Relaxed structures from a DFT study of these cases:
- the reaction Zr* + F* + CH4(g) → Zr(CH3)* + HF(g) at a top Zr atom (originally bonded to already come out onto the surface, 6.4 Å from its site, and has 6 F) on fluorinated monoclinic ZrO2(-111), with 18.0 F per nm²
- the reaction Zr(CH3)* + 3 F* → Zr vacancy + ZrF3(CH3)(g) at a top Zr atom (originally bonded to already come out onto the surface, 6.4 Å from its site, and has 6 F) on fluorinated monoclinic ZrO2(-111), with 18.0 F per nm²
- the reaction Zr* + 4 F* → Zr vacancy + ZrF4(g) at a top Zr atom (originally bonded to already come out onto the surface, 6.4 Å from its site, and has 6 F) on fluorinated monoclinic ZrO2(-111), with 18.0 F per nm²
- the reaction Zr* + 4 F* + CH4(g) → Zr vacancy + ZrF3(CH3)(g) + HF(g) at a top Zr atom (originally bonded to already come out onto the surface, 6.4 Å from its site, and has 6 F) on fluorinated monoclinic ZrO2(-111), with 18.0 F per nm²
- a top Zr atom (originally bonded to already come out onto the surface, 6.4 Å from its site, and has 6 F) carrying 1 CH3 (the surface has 1 F fewer) on fluorinated monoclinic ZrO2(-111), with 18.0 F per nm²

They can include metastable forms and reference structures, such as a clean host or a free molecule. Learned potentials proposed many of the starting structures, and made any amorphous part.

A slab (CF47H3O48Zr36), relaxed in r2SCAN+rVV10 with the first 48 atoms held:
135
Lattice="11.9703 0 0 -4.9808 11.1149 0 0 0 30" pbc="T T F"
F 9.416 1.998 6.005
F 3.769 5.708 6.004
F -1.879 9.416 6
F 6.556 1.361 6.582
F 0.907 5.067 6.582
F 7.224 8.771 6.582
F 2.499 2.951 6.812
F 8.819 6.657 6.812
F 3.168 10.36 6.813
F -0.054 2.424 6.918
F 6.268 6.127 6.92
F 0.618 9.832 6.919
F 1.662 0.015 7.116
F 7.983 3.722 7.116
F 2.332 7.427 7.116
F 10.669 0.321 7.457
F 5.018 4.027 7.457
F -0.633 7.733 7.457
Zr 9.733 2.516 7.792
Zr 4.082 6.221 7.793
Zr -1.568 9.925 7.79
O 4.276 0.652 7.855
O -1.375 4.358 7.854
O 4.945 8.062 7.856
Zr 6.382 0.217 8.083
Zr 0.73 3.923 8.081
Zr 7.05 7.628 8.082
Zr 3.832 2.529 8.253
Zr -1.818 6.235 8.253
Zr 4.502 9.94 8.254
F 8.421 0.907 8.529
F 2.77 4.612 8.528
F -2.88 8.319 8.529
Zr 0.496 0.382 8.725
Zr 6.815 4.087 8.724
Zr 1.165 7.793 8.724
F 1.828 2.098 8.913
F 8.149 5.802 8.914
F 2.499 9.507 8.915
O 5.924 2.207 8.965
O 0.273 5.912 8.964
O 6.593 9.617 8.966
O -0.662 2.122 9.224
O 5.658 5.827 9.225
O 0.008 9.533 9.225
O 8.57 3.279 9.473
O 2.92 6.984 9.473
O -2.73 10.69 9.473
O 3.853 2.967 10.197
O -1.8 6.669 10.201
O 4.521 10.375 10.2
O 6.657 0.24 10.514
O 1.005 3.948 10.514
O 7.326 7.653 10.514
O 0.224 0.287 10.842
O 6.544 3.995 10.841
O 0.894 7.698 10.84
Zr 5.557 2.019 11.126
Zr -0.095 5.724 11.127
Zr 6.228 9.431 11.128
O 4.253 0.459 11.31
Zr -0.282 2.361 11.342
O -1.399 4.166 11.32
Zr 6.036 6.068 11.338
O 4.92 7.872 11.311
Zr 0.385 9.771 11.337
Zr 8.606 3.542 11.547
Zr 2.957 7.246 11.541
Zr -2.692 10.949 11.544
O 9.719 1.737 11.568
O 4.07 5.441 11.567
O -1.579 9.143 11.566
Zr 8.42 0.178 11.75
Zr 2.77 3.879 11.747
Zr -2.881 7.585 11.754
O 1.791 1.905 12.028
O 8.098 5.618 12.035
O 2.448 9.316 12.036
O 7.316 1.958 12.37
O 1.668 5.664 12.373
O -3.981 9.365 12.374
O 4.472 2.929 12.68
O -1.171 6.636 12.687
O 5.147 10.345 12.684
O -0.234 2.608 13.4
O 6.067 6.333 13.406
O 0.412 10.024 13.407
O 2.665 0.077 13.659
O 8.947 3.788 13.659
O 3.328 7.484 13.658
O 2.403 3.697 13.903
O -3.246 7.394 13.915
O 3.066 11.102 13.902
F 0.179 0.098 13.983
F 6.477 3.813 13.969
F 0.846 7.508 13.983
Zr 1.508 1.82 14.145
Zr 7.822 5.522 14.149
Zr 2.178 9.23 14.147
F 5.551 1.277 14.355
F -0.087 4.98 14.382
F 6.226 8.693 14.365
Zr 4.486 3.367 14.625
Zr -1.159 7.075 14.631
Zr 5.157 10.787 14.627
Zr 7.592 1.987 14.781
Zr 1.962 5.691 14.77
Zr -3.704 9.389 14.798
O 9.695 1.556 14.995
O 4.059 5.255 15.004
O -1.602 8.955 15.023
Zr -1.427 3.4 15.113
Zr 4.908 7.099 15.104
Zr -0.746 10.799 15.101
F 3.3 1.872 15.43
F -2.335 5.563 15.432
F 3.972 9.283 15.423
F 0.37 2.223 15.768
F 6.664 5.9 15.765
F 1.017 9.603 15.761
F 8.353 3.481 15.965
F 2.734 7.176 15.966
F -2.921 10.879 15.972
F 5.816 2.942 16.068
F 0.156 6.659 16.088
F 6.481 10.365 16.078
F 7.437 0.837 16.286
F 1.816 4.56 16.295
F 8.092 8.244 16.301
F 4.547 0.188 16.894
F 5.213 7.597 16.899
C -1.171 3.768 17.272
H -0.163 4.114 17.51
H 10.673 2.784 17.744
H -1.915 4.446 17.693

A slab (CF47H3O48Zr36), relaxed in r2SCAN+rVV10 with the first 48 atoms held:
135
Lattice="11.9703 0 0 -4.9808 11.1149 0 0 0 30" pbc="T T F"
F 9.416 1.998 6.005
F 3.769 5.708 6.004
F -1.879 9.416 6
F 6.556 1.361 6.582
F 0.907 5.067 6.582
F 7.224 8.771 6.582
F 2.499 2.951 6.812
F 8.819 6.657 6.812
F 3.168 10.36 6.813
F -0.054 2.424 6.918
F 6.268 6.127 6.92
F 0.618 9.832 6.919
F 1.662 0.015 7.116
F 7.983 3.722 7.116
F 2.332 7.427 7.116
F 10.669 0.321 7.457
F 5.018 4.027 7.457
F -0.633 7.733 7.457
Zr 9.733 2.516 7.792
Zr 4.082 6.221 7.793
Zr -1.568 9.925 7.79
O 4.276 0.652 7.855
O -1.375 4.358 7.854
O 4.945 8.062 7.856
Zr 6.382 0.217 8.083
Zr 0.73 3.923 8.081
Zr 7.05 7.628 8.082
Zr 3.832 2.529 8.253
Zr -1.818 6.235 8.253
Zr 4.502 9.94 8.254
F 8.421 0.907 8.529
F 2.77 4.612 8.528
F -2.88 8.319 8.529
Zr 0.496 0.382 8.725
Zr 6.815 4.087 8.724
Zr 1.165 7.793 8.724
F 1.828 2.098 8.913
F 8.149 5.802 8.914
F 2.499 9.507 8.915
O 5.924 2.207 8.965
O 0.273 5.912 8.964
O 6.593 9.617 8.966
O -0.662 2.122 9.224
O 5.658 5.827 9.225
O 0.008 9.533 9.225
O 8.57 3.279 9.473
O 2.92 6.984 9.473
O -2.73 10.69 9.473
O 3.853 2.967 10.197
O -1.8 6.669 10.201
O 4.521 10.375 10.2
O 6.657 0.241 10.513
O 1.005 3.947 10.514
O 7.326 7.653 10.514
O 0.225 0.287 10.842
O 6.544 3.995 10.841
O 0.894 7.698 10.84
Zr 5.557 2.02 11.126
Zr -0.094 5.724 11.126
Zr 6.228 9.431 11.127
O 4.253 0.459 11.31
Zr -0.282 2.361 11.342
O -1.399 4.166 11.321
Zr 6.036 6.068 11.337
O 4.92 7.872 11.311
Zr 0.386 9.771 11.337
Zr 8.606 3.542 11.547
Zr 2.957 7.246 11.541
Zr -2.692 10.949 11.544
O 9.719 1.737 11.567
O 4.07 5.441 11.567
O -1.579 9.143 11.566
Zr 8.42 0.178 11.75
Zr 2.77 3.88 11.748
Zr -2.881 7.585 11.753
O 1.792 1.905 12.028
O 8.098 5.618 12.034
O 2.449 9.316 12.035
O 7.316 1.958 12.37
O 1.668 5.664 12.372
O -3.981 9.365 12.373
O 4.472 2.929 12.68
O -1.171 6.635 12.686
O 5.148 10.345 12.684
O -0.235 2.606 13.4
O 6.067 6.333 13.406
O 0.413 10.025 13.407
O 2.663 0.075 13.659
O 8.947 3.789 13.66
O 3.328 7.486 13.658
O 2.402 3.697 13.904
O -3.246 7.394 13.914
O 3.066 11.102 13.901
F 0.179 0.097 13.983
F 6.477 3.813 13.969
F 0.846 7.509 13.98
Zr 1.507 1.82 14.144
Zr 7.823 5.523 14.149
Zr 2.179 9.23 14.147
F 5.551 1.277 14.354
F -0.087 4.977 14.381
F 6.226 8.693 14.366
Zr 4.485 3.367 14.626
Zr -1.157 7.073 14.63
Zr 5.158 10.787 14.628
Zr 7.591 1.987 14.78
Zr 1.961 5.69 14.773
Zr -3.702 9.388 14.796
O 9.695 1.555 14.995
O 4.059 5.255 15.003
O -1.599 8.953 15.022
Zr -1.429 3.398 15.115
Zr 4.908 7.099 15.104
Zr -0.745 10.798 15.102
F 3.299 1.871 15.429
F -2.335 5.565 15.433
F 3.972 9.284 15.424
F 0.369 2.224 15.768
F 6.664 5.899 15.765
F 1.017 9.601 15.761
F 8.356 3.477 15.966
F 2.738 7.174 15.967
F -2.917 10.875 15.974
F 5.816 2.942 16.068
F 0.165 6.654 16.083
F 6.481 10.367 16.079
F 7.436 0.836 16.284
F 1.82 4.556 16.296
F 8.093 8.243 16.299
F 4.55 0.188 16.893
F 5.217 7.6 16.898
C -1.169 3.77 17.272
H -0.164 4.131 17.502
H 10.692 2.787 17.748
H -1.918 4.441 17.695

A slab (CF47H3O48Zr36), relaxed in r2SCAN+rVV10 with the first 48 atoms held:
135
Lattice="11.9703 0 0 -4.9808 11.1149 0 0 0 30" pbc="T T F"
F 9.416 1.998 6.005
F 3.769 5.708 6.004
F -1.879 9.416 6
F 6.556 1.361 6.582
F 0.907 5.067 6.582
F 7.224 8.771 6.582
F 2.499 2.951 6.812
F 8.819 6.657 6.812
F 3.168 10.36 6.813
F -0.054 2.424 6.918
F 6.268 6.127 6.92
F 0.618 9.832 6.919
F 1.662 0.015 7.116
F 7.983 3.722 7.116
F 2.332 7.427 7.116
F 10.669 0.321 7.457
F 5.018 4.027 7.457
F -0.633 7.733 7.457
Zr 9.733 2.516 7.792
Zr 4.082 6.221 7.793
Zr -1.568 9.925 7.79
O 4.276 0.652 7.855
O -1.375 4.358 7.854
O 4.945 8.062 7.856
Zr 6.382 0.217 8.083
Zr 0.73 3.923 8.081
Zr 7.05 7.628 8.082
Zr 3.832 2.529 8.253
Zr -1.818 6.235 8.253
Zr 4.502 9.94 8.254
F 8.421 0.907 8.529
F 2.77 4.612 8.528
F -2.88 8.319 8.529
Zr 0.496 0.382 8.725
Zr 6.815 4.087 8.724
Zr 1.165 7.793 8.724
F 1.828 2.098 8.913
F 8.149 5.802 8.914
F 2.499 9.507 8.915
O 5.924 2.207 8.965
O 0.273 5.912 8.964
O 6.593 9.617 8.966
O -0.662 2.122 9.224
O 5.658 5.827 9.225
O 0.008 9.533 9.225
O 8.57 3.279 9.473
O 2.92 6.984 9.473
O -2.73 10.69 9.473
O 3.839 2.948 10.203
O -1.812 6.651 10.208
O 4.532 10.415 10.189
O 6.664 0.236 10.533
O 1.012 3.933 10.53
O 7.327 7.642 10.545
O 0.231 0.307 10.822
O 6.546 4.007 10.815
O 0.899 7.699 10.845
Zr 5.571 2.019 11.128
Zr -0.108 5.742 11.157
Zr 6.202 9.443 11.153
O 4.259 0.458 11.308
Zr -0.27 2.353 11.281
O -1.39 4.155 11.316
Zr 6.031 6.078 11.346
O 4.901 7.867 11.259
Zr 0.391 9.772 11.345
Zr 8.6 3.555 11.493
Zr 2.959 7.247 11.538
O -1.588 9.145 11.55
Zr -2.687 10.958 11.532
O 9.775 1.768 11.627
O 4.064 5.434 11.599
Zr 8.452 0.179 11.778
Zr 2.775 3.851 11.789
Zr -2.868 7.577 11.783
O 2.469 9.323 12.036
O 1.736 1.895 12.13
O 8.079 5.594 12.075
O 7.384 2.003 12.313
O 1.648 5.657 12.398
O -3.98 9.396 12.355
O 4.5 2.915 12.662
O -1.144 6.646 12.708
O 5.131 10.307 12.674
F -0.193 2.768 13.415
O 6.047 6.475 13.415
O 0.418 9.956 13.407
O 2.74 0.033 13.63
F 9.17 3.953 13.634
O 3.287 7.454 13.649
O 8.057 0.039 13.922
O 2.449 3.701 13.934
O -3.247 7.456 13.927
O 6.617 3.82 14.071
Zr 2.198 9.233 14.137
O 0.171 0.198 14.152
Zr 7.664 5.549 14.182
F 5.628 1.225 14.31
Zr 1.564 1.672 14.268
F 0.83 7.463 14.255
F 6.233 8.836 14.543
Zr 4.66 3.441 14.595
F -0.138 5.038 14.582
Zr -3.651 9.528 14.635
Zr 2.078 5.667 14.676
Zr -1.24 7.127 14.721
Zr 5.211 10.942 14.689
O 9.714 1.78 14.889
Zr 7.569 1.992 14.864
O 4.139 5.308 15.034
O -1.598 9.046 15.058
Zr -0.682 10.828 15.148
Zr 4.877 7.233 15.213
F 3.443 1.875 15.345
F 3.972 9.293 15.357
Zr -1.415 3.534 15.487
F -2.449 5.572 15.46
F 0.375 2.469 15.797
F 6.684 6.167 15.835
F 1.101 9.744 15.773
F 2.021 0.027 15.888
F 8.414 3.546 15.984
F 2.746 7.199 15.961
F 5.823 2.799 16.138
F 1.718 4.778 16.323
F 8.029 8.657 16.303
F 7.558 0.867 16.391
F -0.389 6.84 16.426
F 5.888 10.733 16.467
F 4.484 0.139 16.974
F 5.087 7.633 17.037
C -1.297 3.729 17.632
H -0.299 4.111 17.875
H 10.57 2.729 18.073
H 9.91 4.384 18.055

A slab (CF47H3O48Zr36), relaxed in r2SCAN+rVV10 with the first 48 atoms held:
135
Lattice="11.9703 0 0 -4.9808 11.1149 0 0 0 30" pbc="T T F"
F 9.416 1.998 6.005
F 3.769 5.708 6.004
F -1.879 9.416 6
F 6.556 1.361 6.582
F 0.907 5.067 6.582
F 7.224 8.771 6.582
F 2.499 2.951 6.812
F 8.819 6.657 6.812
F 3.168 10.36 6.813
F -0.054 2.424 6.918
F 6.268 6.127 6.92
F 0.618 9.832 6.919
F 1.662 0.015 7.116
F 7.983 3.722 7.116
F 2.332 7.427 7.116
F 10.669 0.321 7.457
F 5.018 4.027 7.457
F -0.633 7.733 7.457
Zr 9.733 2.516 7.792
Zr 4.082 6.221 7.793
Zr -1.568 9.925 7.79
O 4.276 0.652 7.855
O -1.375 4.358 7.854
O 4.945 8.062 7.856
Zr 6.382 0.217 8.083
Zr 0.73 3.923 8.081
Zr 7.05 7.628 8.082
Zr 3.832 2.529 8.253
Zr -1.818 6.235 8.253
Zr 4.502 9.94 8.254
F 8.421 0.907 8.529
F 2.77 4.612 8.528
F -2.88 8.319 8.529
Zr 0.496 0.382 8.725
Zr 6.815 4.087 8.724
Zr 1.165 7.793 8.724
F 1.828 2.098 8.913
F 8.149 5.802 8.914
F 2.499 9.507 8.915
O 5.924 2.207 8.965
O 0.273 5.912 8.964
O 6.593 9.617 8.966
O -0.662 2.122 9.224
O 5.658 5.827 9.225
O 0.008 9.533 9.225
O 8.57 3.279 9.473
O 2.92 6.984 9.473
O -2.73 10.69 9.473
O 3.832 2.948 10.224
O -1.802 6.65 10.198
O 4.527 10.405 10.187
O 1.01 3.908 10.548
O 7.343 7.628 10.519
O 6.648 0.265 10.55
O 0.238 0.313 10.814
O 6.551 4 10.826
O 0.884 7.702 10.837
Zr -0.062 5.721 11.148
Zr 6.199 9.425 11.12
Zr 5.528 2.053 11.179
O 4.926 7.858 11.218
Zr -0.272 2.352 11.284
O -1.393 4.156 11.34
Zr 6.035 6.069 11.347
Zr 0.407 9.769 11.349
O 4.242 0.457 11.36
Zr 8.614 3.55 11.486
Zr -2.68 10.955 11.509
O 9.743 1.753 11.581
O 4.095 5.43 11.589
Zr 2.961 7.245 11.552
O -1.579 9.148 11.598
Zr -2.873 7.555 11.743
Zr 8.433 0.164 11.764
Zr 2.803 3.877 11.859
O 2.455 9.326 12
O 1.777 1.86 12.138
O 8.085 5.58 12.095
O 1.701 5.672 12.318
O -3.983 9.396 12.302
O 7.35 2.015 12.384
O 4.496 2.924 12.748
O -1.182 6.624 12.666
O 5.178 10.304 12.668
F -0.214 2.671 13.365
O 6.048 6.434 13.423
O 0.494 10.065 13.409
O 3.482 7.643 13.575
F 8.909 3.788 13.656
O -2.317 11.061 13.815
O 8.089 0.001 13.876
O -3.263 7.448 13.895
O 2.363 3.703 14.014
F 0.863 7.53 13.99
O 0.215 0.13 14.231
Zr 1.471 1.736 14.233
Zr 7.676 5.51 14.217
Zr 2.255 9.205 14.161
F -0.036 5.067 14.338
O 6.53 3.821 14.457
Zr -3.551 9.448 14.492
F 5.612 1.355 14.589
Zr -1.18 6.952 14.636
Zr 5.242 10.904 14.645
Zr 7.716 2.054 14.671
O 9.747 1.699 14.805
Zr 4.514 3.442 14.814
F 6.338 8.835 14.752
O 3.998 5.367 15.048
Zr 1.837 5.602 15.015
O -1.516 8.913 15.011
Zr 4.855 7.199 15.145
Zr -0.597 10.755 15.094
F 3.258 1.718 15.386
F -2.527 5.651 15.447
F 4.033 9.358 15.447
F 6.764 6.335 15.826
F 2.611 7.374 15.815
F 1.151 9.755 15.805
F 0.442 2.239 15.944
F 0.172 6.643 16.134
F 8.541 3.332 16.222
F 7.511 1.005 16.275
F -3.696 9.85 16.35
F 10.726 0.267 16.601
F 5.063 3.087 16.609
F 1.876 4.553 16.569
Zr 10.39 2.471 16.726
F 4.923 7.503 17.016
F -0.883 10.91 16.954
F -0.909 4.186 17.169
H 9.004 1.06 18.67
C 9.756 1.851 18.714
H 10.63 1.467 19.254
H 9.356 2.71 19.261

A slab (CF47H3O48Zr36), relaxed in r2SCAN+rVV10 with the first 48 atoms held:
135
Lattice="11.9703 0 0 -4.9808 11.1149 0 0 0 30" pbc="T T F"
F 9.416 1.998 6.005
F 3.769 5.708 6.004
F -1.879 9.416 6
F 6.556 1.361 6.582
F 0.907 5.067 6.582
F 7.224 8.771 6.582
F 2.499 2.951 6.812
F 8.819 6.657 6.812
F 3.168 10.36 6.813
F -0.054 2.424 6.918
F 6.268 6.127 6.92
F 0.618 9.832 6.919
F 1.662 0.015 7.116
F 7.983 3.722 7.116
F 2.332 7.427 7.116
F 10.669 0.321 7.457
F 5.018 4.027 7.457
F -0.633 7.733 7.457
Zr 9.733 2.516 7.792
Zr 4.082 6.221 7.793
Zr -1.568 9.925 7.79
O 4.276 0.652 7.855
O -1.375 4.358 7.854
O 4.945 8.062 7.856
Zr 6.382 0.217 8.083
Zr 0.73 3.923 8.081
Zr 7.05 7.628 8.082
Zr 3.832 2.529 8.253
Zr -1.818 6.235 8.253
Zr 4.502 9.94 8.254
F 8.421 0.907 8.529
F 2.77 4.612 8.528
F -2.88 8.319 8.529
Zr 0.496 0.382 8.725
Zr 6.815 4.087 8.724
Zr 1.165 7.793 8.724
F 1.828 2.098 8.913
F 8.149 5.802 8.914
F 2.499 9.507 8.915
O 5.924 2.207 8.965
O 0.273 5.912 8.964
O 6.593 9.617 8.966
O -0.662 2.122 9.224
O 5.658 5.827 9.225
O 0.008 9.533 9.225
O 8.57 3.279 9.473
O 2.92 6.984 9.473
O -2.73 10.69 9.473
O 3.83 2.946 10.209
O -1.804 6.634 10.219
O 4.537 10.42 10.182
O 6.658 0.237 10.527
O 7.336 7.636 10.547
O 1.012 3.938 10.562
O 0.232 0.309 10.828
O 6.554 4.016 10.82
O 0.896 7.693 10.845
Zr 6.217 9.44 11.149
Zr 5.536 2.037 11.153
Zr -0.097 5.728 11.161
O 4.903 7.871 11.229
O 4.252 0.454 11.321
Zr -0.251 2.353 11.314
Zr 6.028 6.076 11.343
Zr 0.391 9.778 11.337
O -1.393 4.158 11.364
Zr 8.616 3.549 11.485
Zr 2.97 7.258 11.51
O 9.769 1.752 11.63
O 4.058 5.448 11.579
O -1.579 9.141 11.558
Zr -2.69 10.964 11.552
Zr 8.448 0.161 11.745
Zr 2.828 3.822 11.843
Zr -2.864 7.584 11.778
O 2.467 9.325 12.021
O 1.769 1.882 12.14
O 8.098 5.578 12.092
O 7.352 2.004 12.31
O -3.975 9.394 12.349
O 1.663 5.674 12.417
O 4.543 2.953 12.688
O -1.124 6.652 12.742
O 5.1 10.251 12.657
F -0.151 2.775 13.39
O 6.038 6.477 13.388
O 0.452 10.018 13.401
O 3.238 7.457 13.635
O 2.713 0.012 13.683
F 8.845 3.733 13.671
O 8.077 0.033 13.918
O -3.24 7.464 13.9
O 2.452 3.701 13.991
O 0.12 0.202 14.063
Zr 2.184 9.249 14.135
Zr 7.65 5.551 14.171
Zr 1.465 1.674 14.305
F 0.78 7.539 14.445
Zr 2.157 5.74 14.543
Zr 7.549 2.026 14.612
O 6.571 3.863 14.558
F 6.263 8.858 14.579
Zr -3.598 9.531 14.648
O 5.639 1.41 14.681
F 9.749 1.751 14.736
F 0.021 5.183 14.669
Zr -1.31 7.062 14.715
Zr 5.226 10.914 14.653
Zr 4.573 3.353 14.832
O 4.135 5.37 14.954
O -1.524 8.999 15.033
Zr -0.604 10.927 15.122
Zr 4.89 7.236 15.248
F 3.986 9.28 15.334
F 3.261 1.788 15.434
F 9.383 5.543 15.392
F 6.722 6.311 15.816
F 1.223 9.909 15.793
F 1.743 0.04 15.911
F 0.516 2.622 15.947
F 2.739 7.223 15.953
F -3.844 8.603 16.299
F 7.796 1.619 16.445
F 1.759 4.883 16.397
F 5.837 10.788 16.455
F 4.865 3.348 16.719
F -0.649 6.398 16.68
Zr -0.266 4.342 16.851
F 10.02 3.503 17.041
F -0.725 10.997 17.002
F 5.039 7.604 17.085
C 0.39 4.316 18.914
H 0.868 3.342 19.087
H 1.123 5.096 19.133
H -0.458 4.401 19.6

A slab (CF47H3O48Zr36), relaxed in r2SCAN+rVV10 with the first 48 atoms held:
135
Lattice="11.9703 0 0 -4.9808 11.1149 0 0 0 30" pbc="T T F"
F 9.416 1.998 6.005
F 3.769 5.708 6.004
F -1.879 9.416 6
F 6.556 1.361 6.582
F 0.907 5.067 6.582
F 7.224 8.771 6.582
F 2.499 2.951 6.812
F 8.819 6.657 6.812
F 3.168 10.36 6.813
F -0.054 2.424 6.918
F 6.268 6.127 6.92
F 0.618 9.832 6.919
F 1.662 0.015 7.116
F 7.983 3.722 7.116
F 2.332 7.427 7.116
F 10.669 0.321 7.457
F 5.018 4.027 7.457
F -0.633 7.733 7.457
Zr 9.733 2.516 7.792
Zr 4.082 6.221 7.793
Zr -1.568 9.925 7.79
O 4.276 0.652 7.855
O -1.375 4.358 7.854
O 4.945 8.062 7.856
Zr 6.382 0.217 8.083
Zr 0.73 3.923 8.081
Zr 7.05 7.628 8.082
Zr 3.832 2.529 8.253
Zr -1.818 6.235 8.253
Zr 4.502 9.94 8.254
F 8.421 0.907 8.529
F 2.77 4.612 8.528
F -2.88 8.319 8.529
Zr 0.496 0.382 8.725
Zr 6.815 4.087 8.724
Zr 1.165 7.793 8.724
F 1.828 2.098 8.913
F 8.149 5.802 8.914
F 2.499 9.507 8.915
O 5.924 2.207 8.965
O 0.273 5.912 8.964
O 6.593 9.617 8.966
O -0.662 2.122 9.224
O 5.658 5.827 9.225
O 0.008 9.533 9.225
O 8.57 3.279 9.473
O 2.92 6.984 9.473
O -2.73 10.69 9.473
O 3.827 2.943 10.207
O -1.818 6.653 10.202
O 4.528 10.384 10.205
O 6.655 0.234 10.504
O 0.975 3.878 10.504
O 7.35 7.653 10.54
O 0.238 0.301 10.834
O 6.553 3.997 10.83
O 0.877 7.729 10.83
Zr 5.556 2.014 11.086
Zr -0.088 5.716 11.122
Zr 6.222 9.422 11.136
O 4.243 0.472 11.322
Zr -0.29 2.343 11.288
Zr 6.026 6.061 11.333
O 4.942 7.861 11.276
O -1.394 4.137 11.376
Zr 0.386 9.774 11.358
O 4.079 5.427 11.534
Zr 2.943 7.23 11.537
Zr -2.68 10.963 11.543
O 9.718 1.737 11.604
Zr 8.607 3.559 11.56
O -1.583 9.148 11.597
Zr 8.434 0.145 11.765
Zr 2.756 3.907 11.796
Zr -2.873 7.562 11.782
O 2.443 9.332 12.036
O 8.063 5.62 12.089
O 1.758 1.894 12.154
O 1.684 5.673 12.153
O 7.288 1.945 12.337
O -3.983 9.398 12.398
O 4.574 2.995 12.666
O -1.187 6.592 12.675
O 5.196 10.34 12.694
F -0.274 2.502 13.41
O 5.922 6.181 13.448
O 0.47 10.142 13.429
O 3.474 7.581 13.574
O 8.745 3.699 13.688
O -2.292 11.096 13.694
O 2.462 3.733 13.935
O -3.252 7.403 13.928
O 8.133 0.029 13.957
F 0.81 7.588 14.021
Zr 2.185 9.162 14.142
Zr 7.736 5.45 14.21
Zr 1.476 1.713 14.258
F 0.102 5.061 14.312
O 0.218 0.099 14.486
Zr 7.779 2.099 14.54
F 6.209 8.739 14.505
F 5.658 1.376 14.614
Zr 4.577 3.342 14.578
Zr -1.123 6.873 14.643
Zr -3.527 9.43 14.61
Zr 5.233 10.736 14.687
O 6.513 3.778 14.781
F 9.832 1.594 15.01
O -1.485 8.831 15.044
Zr 4.768 6.994 15.057
Zr -0.659 10.727 15.191
F 3.375 1.833 15.378
O 4.012 5.124 15.354
F 3.89 9.237 15.414
Zr 1.796 5.123 15.542
F -2.491 5.576 15.496
F 0.962 2.969 15.77
F 6.707 6.251 15.798
F 2.609 7.048 15.841
F 1.119 9.642 15.812
F -2.669 10.784 16.044
F 0.152 6.402 16.244
F 7.638 1.797 16.415
F 7.845 8.71 16.393
F 5.769 10.388 16.629
F 4.736 0.292 16.914
F 5.126 7.74 16.924
F 2.066 4.635 17.325
Zr 6.497 8.928 18.204
H 8.255 6.698 18.283
F -4.218 10.207 18.817
H 6.666 6.229 18.911
C 7.408 7.034 18.888
F 5.068 9.132 19.427
H 7.767 7.184 19.914
